Relaxed structures from a DFT study of these cases:
- a single Rh adatom on Al(111)
- a 2-atom Rh cluster on Al(111)
- a 3-atom Rh cluster on Al(111)

They can include metastable forms and reference structures, such as a clean host or a free molecule. Learned potentials proposed many of the starting structures, and made any amorphous part.

A slab (Al64Rh), relaxed in r2SCAN+rVV10 with the first 32 atoms held:
65
Lattice="11.284 0 0 5.642 9.7722 0 0 0 25.4" pbc="T T F"
Al 1.41 0.814 2
Al 4.232 0.814 2
Al 7.052 0.814 2
Al 9.874 0.814 2
Al 2.821 3.257 2
Al 5.642 3.257 2
Al 8.463 3.257 2
Al 11.284 3.257 2
Al 4.232 5.7 2
Al 7.052 5.7 2
Al 9.874 5.7 2
Al 12.694 5.7 2
Al 5.642 8.143 2
Al 8.463 8.143 2
Al 11.284 8.143 2
Al 14.105 8.143 2
Al 2.821 1.629 4.303
Al 5.642 1.629 4.303
Al 8.463 1.629 4.303
Al 11.284 1.629 4.303
Al 4.232 4.072 4.303
Al 7.052 4.072 4.303
Al 9.874 4.072 4.303
Al 12.694 4.072 4.303
Al 5.642 6.515 4.303
Al 8.463 6.515 4.303
Al 11.284 6.515 4.303
Al 14.105 6.515 4.303
Al 7.052 8.958 4.303
Al 9.874 8.958 4.303
Al 12.694 8.958 4.303
Al 15.516 8.958 4.303
Al 5.652 0.021 6.594
Al 8.464 0.039 6.597
Al 11.277 0.021 6.594
Al 1.421 2.424 6.588
Al 4.223 2.424 6.587
Al 7.062 2.479 6.635
Al 9.866 2.479 6.635
Al 2.822 4.878 6.569
Al 5.609 4.867 6.556
Al 8.464 4.897 6.585
Al 11.319 4.867 6.556
Al 12.705 7.348 6.576
Al 15.506 7.348 6.576
Al 7.052 7.351 6.615
Al 9.875 7.35 6.616
Al 8.464 9.743 6.619
Al 6.772 5.714 8.816
Al 10.16 5.714 8.816
Al 1.431 0.734 8.928
Al 4.213 0.733 8.928
Al 7.074 0.891 8.934
Al 9.859 0.891 8.933
Al 2.824 3.217 8.899
Al 5.567 3.212 8.901
Al 11.364 3.215 8.903
Al 4.145 5.711 8.881
Al 12.786 5.71 8.882
Al 5.579 8.191 8.897
Al 11.351 8.193 8.897
Al 14.108 8.199 8.894
Al 8.466 3.441 9.104
Al 8.466 7.926 9.159
Rh 8.466 5.633 10.345

A slab (Al64Rh), relaxed in RPBE with the first 32 atoms held:
65
Lattice="11.4993 0 0 5.7497 9.9587 0 0 0 25.8846" pbc="T T F"
Al 1.437 0.83 2.038
Al 4.313 0.83 2.038
Al 7.187 0.83 2.038
Al 10.062 0.83 2.038
Al 2.875 3.319 2.038
Al 5.75 3.319 2.038
Al 8.624 3.319 2.038
Al 11.499 3.319 2.038
Al 4.313 5.809 2.038
Al 7.187 5.809 2.038
Al 10.062 5.809 2.038
Al 12.936 5.809 2.038
Al 5.75 8.298 2.038
Al 8.625 8.298 2.038
Al 11.499 8.298 2.038
Al 14.374 8.298 2.038
Al 2.875 1.66 4.385
Al 5.75 1.66 4.385
Al 8.625 1.66 4.385
Al 11.499 1.66 4.385
Al 4.313 4.15 4.385
Al 7.187 4.15 4.385
Al 10.062 4.15 4.385
Al 12.936 4.15 4.385
Al 5.75 6.639 4.385
Al 8.625 6.639 4.385
Al 11.499 6.639 4.385
Al 14.374 6.639 4.385
Al 7.187 9.129 4.385
Al 10.062 9.129 4.385
Al 12.936 9.129 4.385
Al 15.812 9.129 4.385
Al 5.758 0.021 6.691
Al 8.625 0.041 6.694
Al 11.491 0.021 6.691
Al 1.448 2.467 6.687
Al 4.301 2.467 6.687
Al 7.199 2.529 6.738
Al 10.05 2.529 6.738
Al 2.875 4.972 6.666
Al 5.716 4.958 6.659
Al 8.624 4.989 6.699
Al 11.532 4.958 6.659
Al 7.191 7.489 6.729
Al 10.057 7.489 6.729
Al 12.948 7.489 6.669
Al 15.801 7.489 6.669
Al 8.624 9.926 6.718
Al 2.875 3.28 9.034
Al 5.668 3.267 9.035
Al 11.581 3.267 9.036
Al 4.216 5.822 9.01
Al 6.888 5.824 8.963
Al 10.361 5.824 8.964
Al 13.032 5.822 9.01
Al 5.679 8.352 9.024
Al 11.569 8.352 9.024
Al 14.374 8.356 9.016
Al 1.459 0.74 9.062
Al 4.29 0.74 9.062
Al 7.207 0.909 9.066
Al 10.042 0.909 9.067
Al 8.625 3.516 9.269
Al 8.624 8.066 9.338
Rh 8.624 5.742 10.512

A slab (Al64Rh), relaxed in PBEsol with the first 32 atoms held:
65
Lattice="11.3542 0 0 5.6771 9.833 0 0 0 25.558" pbc="T T F"
Al 1.419 0.819 2.012
Al 4.258 0.819 2.012
Al 7.096 0.819 2.012
Al 9.935 0.819 2.012
Al 2.838 3.277 2.012
Al 5.677 3.277 2.012
Al 8.516 3.277 2.012
Al 11.354 3.277 2.012
Al 4.258 5.735 2.012
Al 7.096 5.735 2.012
Al 9.935 5.735 2.012
Al 12.773 5.735 2.012
Al 5.677 8.194 2.012
Al 8.516 8.194 2.012
Al 11.354 8.194 2.012
Al 14.193 8.194 2.012
Al 2.838 1.639 4.33
Al 5.677 1.639 4.33
Al 8.516 1.639 4.33
Al 11.354 1.639 4.33
Al 4.258 4.097 4.33
Al 7.096 4.097 4.33
Al 9.935 4.097 4.33
Al 12.773 4.097 4.33
Al 5.677 6.556 4.33
Al 8.516 6.556 4.33
Al 11.354 6.556 4.33
Al 14.193 6.556 4.33
Al 7.096 9.014 4.33
Al 9.935 9.014 4.33
Al 12.773 9.014 4.33
Al 15.613 9.014 4.33
Al 5.686 0.021 6.619
Al 8.516 0.04 6.621
Al 11.345 0.021 6.619
Al 1.429 2.436 6.614
Al 4.248 2.436 6.614
Al 2.839 4.909 6.593
Al 5.642 4.895 6.58
Al 8.516 4.927 6.619
Al 11.39 4.895 6.58
Al 7.098 7.397 6.648
Al 9.933 7.397 6.648
Al 12.784 7.394 6.598
Al 15.602 7.394 6.598
Al 8.516 9.801 6.647
Al 7.107 2.497 6.665
Al 9.924 2.497 6.665
Al 6.8 5.749 8.846
Al 10.232 5.749 8.847
Al 2.839 3.236 8.935
Al 5.599 3.229 8.939
Al 11.433 3.229 8.94
Al 4.164 5.746 8.913
Al 12.868 5.746 8.913
Al 5.612 8.243 8.93
Al 11.42 8.243 8.929
Al 14.193 8.248 8.921
Al 1.44 0.733 8.964
Al 4.237 0.732 8.963
Al 7.115 0.894 8.967
Al 9.917 0.894 8.967
Al 8.516 3.466 9.163
Al 8.516 7.961 9.229
Rh 8.515 5.665 10.36

A slab (Al64Rh2), relaxed in r2SCAN+rVV10 with the first 32 atoms held:
66
Lattice="11.284 0 0 5.642 9.7722 0 0 0 25.4" pbc="T T F"
Al 1.41 0.814 2
Al 4.232 0.814 2
Al 7.052 0.814 2
Al 9.874 0.814 2
Al 2.821 3.257 2
Al 5.642 3.257 2
Al 8.463 3.257 2
Al 11.284 3.257 2
Al 4.232 5.7 2
Al 7.052 5.7 2
Al 9.874 5.7 2
Al 12.694 5.7 2
Al 5.642 8.143 2
Al 8.463 8.143 2
Al 11.284 8.143 2
Al 14.105 8.143 2
Al 2.821 1.629 4.303
Al 5.642 1.629 4.303
Al 8.463 1.629 4.303
Al 11.284 1.629 4.303
Al 4.232 4.072 4.303
Al 7.052 4.072 4.303
Al 9.874 4.072 4.303
Al 12.694 4.072 4.303
Al 5.642 6.515 4.303
Al 8.463 6.515 4.303
Al 11.284 6.515 4.303
Al 14.105 6.515 4.303
Al 7.052 8.958 4.303
Al 9.874 8.958 4.303
Al 12.694 8.958 4.303
Al 15.516 8.958 4.303
Al 9.94 7.305 6.544
Al 11.263 0.002 6.582
Al 4.18 2.407 6.638
Al 7.007 2.43 6.587
Al 12.675 2.444 6.61
Al 9.852 2.476 6.553
Al 2.83 4.888 6.589
Al 5.623 4.861 6.579
Al 8.461 4.881 6.561
Al 11.309 4.894 6.569
Al 7.075 7.307 6.574
Al 12.75 7.336 6.604
Al 8.441 9.76 6.604
Al 11.235 9.763 6.634
Al 14.069 9.759 6.618
Al 4.257 7.343 6.658
Al 9.619 1.074 8.822
Al 8.678 7.921 8.792
Al 6.902 0.847 8.931
Al 5.542 3.225 8.923
Al 2.763 3.318 8.92
Al 8.361 3.336 8.886
Al 11.242 3.406 8.889
Al 7.075 5.605 8.875
Al 4.295 5.701 8.917
Al 9.957 5.672 8.877
Al 12.801 5.771 8.927
Al 11.453 8.13 8.92
Al 1.029 1.001 8.978
Al 5.987 8.012 9.005
Al 4.032 0.762 9.11
Al 14.359 8.263 9.195
Rh 7.873 9.394 10.346
Rh 16.203 9.473 10.4

A slab (Al64Rh2), relaxed in r2SCAN+rVV10 with the first 32 atoms held:
66
Lattice="11.284 0 0 5.642 9.7722 0 0 0 25.4" pbc="T T F"
Al 1.41 0.814 2
Al 4.232 0.814 2
Al 7.052 0.814 2
Al 9.874 0.814 2
Al 2.821 3.257 2
Al 5.642 3.257 2
Al 8.463 3.257 2
Al 11.284 3.257 2
Al 4.232 5.7 2
Al 7.052 5.7 2
Al 9.874 5.7 2
Al 12.694 5.7 2
Al 5.642 8.143 2
Al 8.463 8.143 2
Al 11.284 8.143 2
Al 14.105 8.143 2
Al 2.821 1.629 4.303
Al 5.642 1.629 4.303
Al 8.463 1.629 4.303
Al 11.284 1.629 4.303
Al 4.232 4.072 4.303
Al 7.052 4.072 4.303
Al 9.874 4.072 4.303
Al 12.694 4.072 4.303
Al 5.642 6.515 4.303
Al 8.463 6.515 4.303
Al 11.284 6.515 4.303
Al 14.105 6.515 4.303
Al 7.052 8.958 4.303
Al 9.874 8.958 4.303
Al 12.694 8.958 4.303
Al 15.516 8.958 4.303
Al 7.049 2.521 6.544
Al 11.247 9.747 6.534
Al 1.435 2.44 6.576
Al 4.246 2.432 6.621
Al 9.879 2.449 6.615
Al 2.829 4.898 6.604
Al 5.624 4.917 6.582
Al 8.464 4.864 6.607
Al 11.296 4.879 6.579
Al 7.043 7.32 6.588
Al 9.84 7.301 6.574
Al 12.715 7.339 6.641
Al 15.493 7.358 6.617
Al 5.667 9.76 6.577
Al 8.48 9.758 6.622
Al 14.109 9.75 6.602
Al 6.929 1.024 8.662
Al 11.172 7.905 8.842
Al 1.495 0.801 8.899
Al 10.083 0.801 8.865
Al 11.342 3.247 8.9
Al 2.845 3.258 8.92
Al 5.577 3.394 8.897
Al 9.833 5.581 8.898
Al 7.038 5.674 8.92
Al 12.706 5.679 8.921
Al 5.631 8.119 8.91
Al 8.417 8.081 8.924
Al 4.152 5.825 8.952
Al 4.217 0.778 9.062
Al 8.489 3.214 9.139
Al 13.894 8.472 9.482
Rh 8.438 1.109 10.438
Rh 11.65 9.535 10.375

A slab (Al64Rh2), relaxed in RPBE with the first 32 atoms held:
66
Lattice="11.4993 0 0 5.7497 9.9587 0 0 0 25.8846" pbc="T T F"
Al 1.437 0.83 2.038
Al 4.313 0.83 2.038
Al 7.187 0.83 2.038
Al 10.062 0.83 2.038
Al 2.875 3.319 2.038
Al 5.75 3.319 2.038
Al 8.624 3.319 2.038
Al 11.499 3.319 2.038
Al 4.313 5.809 2.038
Al 7.187 5.809 2.038
Al 10.062 5.809 2.038
Al 12.936 5.809 2.038
Al 5.75 8.298 2.038
Al 8.625 8.298 2.038
Al 11.499 8.298 2.038
Al 14.374 8.298 2.038
Al 2.875 1.66 4.385
Al 5.75 1.66 4.385
Al 8.625 1.66 4.385
Al 11.499 1.66 4.385
Al 4.313 4.15 4.385
Al 7.187 4.15 4.385
Al 10.062 4.15 4.385
Al 12.936 4.15 4.385
Al 5.75 6.639 4.385
Al 8.625 6.639 4.385
Al 11.499 6.639 4.385
Al 14.374 6.639 4.385
Al 7.187 9.129 4.385
Al 10.062 9.129 4.385
Al 12.936 9.129 4.385
Al 15.812 9.129 4.385
Al 10.13 7.44 6.648
Al 4.252 2.447 6.739
Al 7.132 2.473 6.683
Al 10.036 2.51 6.66
Al 12.913 2.474 6.722
Al 2.88 4.979 6.687
Al 5.723 4.958 6.674
Al 8.617 4.969 6.655
Al 11.518 4.976 6.666
Al 7.205 7.452 6.69
Al 12.994 7.468 6.701
Al 8.602 9.941 6.721
Al 11.447 9.944 6.731
Al 14.334 9.934 6.734
Al 17.228 9.953 6.707
Al 4.335 7.489 6.775
Al 8.864 8.057 8.946
Al 9.759 1.089 8.986
Al 8.5 3.396 9.01
Al 11.447 3.465 9.02
Al 7.2 5.701 9
Al 4.371 5.802 9.05
Al 10.135 5.758 9.006
Al 7.001 0.86 9.062
Al 5.632 3.281 9.056
Al 2.807 3.374 9.057
Al 13.039 5.868 9.062
Al 11.689 8.274 9.052
Al 1.004 1.015 9.157
Al 6.125 8.15 9.188
Al 4.082 0.776 9.273
Al 14.644 8.404 9.369
Rh 8.02 9.563 10.515
Rh 16.491 9.639 10.577

A slab (Al64Rh2), relaxed in PBEsol with the first 32 atoms held:
66
Lattice="11.3542 0 0 5.6771 9.833 0 0 0 25.558" pbc="T T F"
Al 1.419 0.819 2.012
Al 4.258 0.819 2.012
Al 7.096 0.819 2.012
Al 9.935 0.819 2.012
Al 2.838 3.277 2.012
Al 5.677 3.277 2.012
Al 8.516 3.277 2.012
Al 11.354 3.277 2.012
Al 4.258 5.735 2.012
Al 7.096 5.735 2.012
Al 9.935 5.735 2.012
Al 12.773 5.735 2.012
Al 5.677 8.194 2.012
Al 8.516 8.194 2.012
Al 11.354 8.194 2.012
Al 14.193 8.194 2.012
Al 2.838 1.639 4.33
Al 5.677 1.639 4.33
Al 8.516 1.639 4.33
Al 11.354 1.639 4.33
Al 4.258 4.097 4.33
Al 7.096 4.097 4.33
Al 9.935 4.097 4.33
Al 12.773 4.097 4.33
Al 5.677 6.556 4.33
Al 8.516 6.556 4.33
Al 11.354 6.556 4.33
Al 14.193 6.556 4.33
Al 7.096 9.014 4.33
Al 9.935 9.014 4.33
Al 12.773 9.014 4.33
Al 15.613 9.014 4.33
Al 7.044 2.441 6.613
Al 9.911 2.485 6.582
Al 12.752 2.453 6.639
Al 2.847 4.917 6.616
Al 5.654 4.892 6.602
Al 8.511 4.906 6.584
Al 11.376 4.918 6.593
Al 10.004 7.347 6.571
Al 7.117 7.352 6.605
Al 12.831 7.378 6.631
Al 8.489 9.818 6.648
Al 17.005 9.829 6.617
Al 4.201 2.416 6.668
Al 4.28 7.393 6.701
Al 11.299 9.821 6.665
Al 14.15 9.811 6.656
Al 8.751 7.954 8.834
Al 9.65 1.083 8.869
Al 8.4 3.356 8.918
Al 11.306 3.428 8.926
Al 7.116 5.629 8.905
Al 10.016 5.692 8.91
Al 6.927 0.849 8.971
Al 1.011 1.015 9.016
Al 5.566 3.239 8.96
Al 2.776 3.332 8.96
Al 4.322 5.733 8.956
Al 12.881 5.802 8.964
Al 11.537 8.175 8.96
Al 6.048 8.049 9.053
Al 4.032 0.759 9.188
Al 14.477 8.315 9.286
Rh 7.889 9.433 10.365
Rh 16.334 9.546 10.423

A slab (Al64Rh3), relaxed in r2SCAN+rVV10 with the first 32 atoms held:
67
Lattice="11.284 0 0 5.642 9.7722 0 0 0 25.4" pbc="T T F"
Al 1.41 0.814 2
Al 4.232 0.814 2
Al 7.052 0.814 2
Al 9.874 0.814 2
Al 2.821 3.257 2
Al 5.642 3.257 2
Al 8.463 3.257 2
Al 11.284 3.257 2
Al 4.232 5.7 2
Al 7.052 5.7 2
Al 9.874 5.7 2
Al 12.694 5.7 2
Al 5.642 8.143 2
Al 8.463 8.143 2
Al 11.284 8.143 2
Al 14.105 8.143 2
Al 2.821 1.629 4.303
Al 5.642 1.629 4.303
Al 8.463 1.629 4.303
Al 11.284 1.629 4.303
Al 4.232 4.072 4.303
Al 7.052 4.072 4.303
Al 9.874 4.072 4.303
Al 12.694 4.072 4.303
Al 5.642 6.515 4.303
Al 8.463 6.515 4.303
Al 11.284 6.515 4.303
Al 14.105 6.515 4.303
Al 7.052 8.958 4.303
Al 9.874 8.958 4.303
Al 12.694 8.958 4.303
Al 15.516 8.958 4.303
Al 2.756 0.127 6.445
Al 4.289 2.36 6.5
Al 9.966 7.23 6.452
Al 11.224 9.718 6.539
Al 8.411 0.028 6.564
Al 7.13 2.412 6.553
Al 9.954 2.442 6.604
Al 11.321 4.84 6.64
Al 14.029 5.013 6.555
Al 6.971 7.263 6.583
Al 15.456 7.447 6.591
Al 11.293 0.047 6.711
Al 8.415 4.885 6.709
Al 5.59 4.877 6.757
Al 12.679 7.372 7.181
Al 1.536 2.477 7.333
Rh 3.845 3.79 8.392
Al 8.684 8.245 8.4
Al 6.528 0.197 9.017
Al 8.598 1.87 8.964
Al 6.101 3.05 9.019
Al 10.476 6.225 8.993
Al 14.762 8.913 9.032
Al 10.726 3.448 9.145
Al 4.137 6.155 9.051
Al 3.733 1.287 9.187
Al 6.082 7.954 9.173
Al 12.993 4.904 9.259
Al 8.263 4.628 9.499
Al 11.263 0.761 9.682
Rh 1.607 2.493 9.72
Al 12.712 7.472 10.016
Rh 7.867 9.338 10.27
Al 10.305 8.691 10.558
Al 8.226 6.932 10.761

A slab (Al64Rh3), relaxed in r2SCAN+rVV10 with the first 32 atoms held:
67
Lattice="11.284 0 0 5.642 9.7722 0 0 0 25.4" pbc="T T F"
Al 1.41 0.814 2
Al 4.232 0.814 2
Al 7.052 0.814 2
Al 9.874 0.814 2
Al 2.821 3.257 2
Al 5.642 3.257 2
Al 8.463 3.257 2
Al 11.284 3.257 2
Al 4.232 5.7 2
Al 7.052 5.7 2
Al 9.874 5.7 2
Al 12.694 5.7 2
Al 5.642 8.143 2
Al 8.463 8.143 2
Al 11.284 8.143 2
Al 14.105 8.143 2
Al 2.821 1.629 4.303
Al 5.642 1.629 4.303
Al 8.463 1.629 4.303
Al 11.284 1.629 4.303
Al 4.232 4.072 4.303
Al 7.052 4.072 4.303
Al 9.874 4.072 4.303
Al 12.694 4.072 4.303
Al 5.642 6.515 4.303
Al 8.463 6.515 4.303
Al 11.284 6.515 4.303
Al 14.105 6.515 4.303
Al 7.052 8.958 4.303
Al 9.874 8.958 4.303
Al 12.694 8.958 4.303
Al 15.516 8.958 4.303
Al 5.802 4.938 6.438
Al 5.631 0.107 6.547
Al 12.613 2.381 6.482
Al 11.292 4.933 6.535
Al 2.835 0.024 6.575
Al 9.884 2.426 6.573
Al 4.26 2.49 6.633
Al 7.085 2.489 6.604
Al 8.552 4.901 6.604
Al 14.022 4.871 6.607
Al 7.047 7.333 6.637
Al 12.685 7.321 6.634
Al 9.887 7.394 6.576
Al 5.612 9.659 6.632
Al 14.105 9.72 6.621
Al 4.181 7.19 7.249
Rh 2.6 3.027 8.463
Al 4.604 4.697 8.619
Al 1.46 0.816 8.868
Al 9.911 0.798 8.895
Al 7.094 1.088 8.919
Al 11.441 3.362 8.852
Al 10.264 5.862 8.895
Al 8.478 8.199 8.887
Al 11.019 8.708 8.932
Al 8.778 3.307 8.986
Al 7.44 5.687 8.992
Al 13.62 8.344 9.087
Al 5.843 8.196 9.298
Al 4.418 1.683 9.532
Al 13.405 5.178 9.726
Rh 3.953 6.779 9.764
Al 6.515 3.348 10.371
Rh 4.196 3.873 10.741
Al 5.703 5.785 11.075

A slab (Al64Rh3), relaxed in RPBE with the first 32 atoms held:
67
Lattice="11.4993 0 0 5.7497 9.9587 0 0 0 25.8846" pbc="T T F"
Al 1.437 0.83 2.038
Al 4.313 0.83 2.038
Al 7.187 0.83 2.038
Al 10.062 0.83 2.038
Al 2.875 3.319 2.038
Al 5.75 3.319 2.038
Al 8.624 3.319 2.038
Al 11.499 3.319 2.038
Al 4.313 5.809 2.038
Al 7.187 5.809 2.038
Al 10.062 5.809 2.038
Al 12.936 5.809 2.038
Al 5.75 8.298 2.038
Al 8.625 8.298 2.038
Al 11.499 8.298 2.038
Al 14.374 8.298 2.038
Al 2.875 1.66 4.385
Al 5.75 1.66 4.385
Al 8.625 1.66 4.385
Al 11.499 1.66 4.385
Al 4.313 4.15 4.385
Al 7.187 4.15 4.385
Al 10.062 4.15 4.385
Al 12.936 4.15 4.385
Al 5.75 6.639 4.385
Al 8.625 6.639 4.385
Al 11.499 6.639 4.385
Al 14.374 6.639 4.385
Al 7.187 9.129 4.385
Al 10.062 9.129 4.385
Al 12.936 9.129 4.385
Al 15.812 9.129 4.385
Al 5.92 5.034 6.545
Al 12.855 2.428 6.59
Al 11.504 5.03 6.638
Al 2.892 0.026 6.677
Al 5.734 0.118 6.654
Al 4.333 2.539 6.748
Al 7.208 2.543 6.732
Al 10.07 2.47 6.674
Al 8.716 4.993 6.719
Al 14.277 4.97 6.725
Al 10.069 7.531 6.671
Al 5.72 9.829 6.732
Al 14.378 9.894 6.72
Al 12.929 7.442 6.752
Al 7.169 7.464 6.75
Al 4.253 7.323 7.382
Rh 2.654 3.115 8.598
Al 4.707 4.83 8.75
Al 10.11 0.809 9.022
Al 1.502 0.853 8.981
Al 11.679 3.458 8.982
Al 10.534 6.022 9.035
Al 8.635 8.386 9.004
Al 7.236 1.122 9.063
Al 8.982 3.366 9.132
Al 11.205 8.914 9.066
Al 7.686 5.813 9.167
Al 13.838 8.493 9.218
Al 5.968 8.356 9.439
Al 4.532 1.773 9.65
Al 13.68 5.315 9.837
Rh 4.027 6.953 9.934
Al 6.667 3.444 10.486
Rh 4.322 3.984 10.898
Al 5.865 5.929 11.191

A slab (Al64Rh3), relaxed in PBEsol with the first 32 atoms held:
67
Lattice="11.3542 0 0 5.6771 9.833 0 0 0 25.558" pbc="T T F"
Al 1.419 0.819 2.012
Al 4.258 0.819 2.012
Al 7.096 0.819 2.012
Al 9.935 0.819 2.012
Al 2.838 3.277 2.012
Al 5.677 3.277 2.012
Al 8.516 3.277 2.012
Al 11.354 3.277 2.012
Al 4.258 5.735 2.012
Al 7.096 5.735 2.012
Al 9.935 5.735 2.012
Al 12.773 5.735 2.012
Al 5.677 8.194 2.012
Al 8.516 8.194 2.012
Al 11.354 8.194 2.012
Al 14.193 8.194 2.012
Al 2.838 1.639 4.33
Al 5.677 1.639 4.33
Al 8.516 1.639 4.33
Al 11.354 1.639 4.33
Al 4.258 4.097 4.33
Al 7.096 4.097 4.33
Al 9.935 4.097 4.33
Al 12.773 4.097 4.33
Al 5.677 6.556 4.33
Al 8.516 6.556 4.33
Al 11.354 6.556 4.33
Al 14.193 6.556 4.33
Al 7.096 9.014 4.33
Al 9.935 9.014 4.33
Al 12.773 9.014 4.33
Al 15.613 9.014 4.33
Al 5.859 4.976 6.446
Al 12.685 2.389 6.505
Al 2.862 0.025 6.606
Al 5.665 0.116 6.583
Al 9.937 2.439 6.6
Al 8.61 4.934 6.645
Al 14.089 4.902 6.633
Al 11.357 4.96 6.567
Al 9.945 7.436 6.605
Al 14.191 9.774 6.649
Al 4.276 2.504 6.658
Al 7.115 2.514 6.662
Al 7.095 7.38 6.673
Al 12.758 7.352 6.69
Al 5.652 9.715 6.658
Al 4.213 7.232 7.245
Rh 2.611 3.072 8.476
Al 4.654 4.727 8.605
Al 1.491 0.845 8.893
Al 9.981 0.807 8.927
Al 11.523 3.387 8.884
Al 8.531 8.281 8.924
Al 7.142 1.095 8.969
Al 8.848 3.333 9.027
Al 10.408 5.934 8.952
Al 11.083 8.78 8.97
Al 7.554 5.742 9.06
Al 13.696 8.389 9.133
Al 5.879 8.256 9.313
Al 4.435 1.716 9.528
Al 13.486 5.257 9.672
Rh 3.993 6.824 9.744
Al 6.539 3.378 10.357
Rh 4.221 3.928 10.723
Al 5.735 5.832 11.068
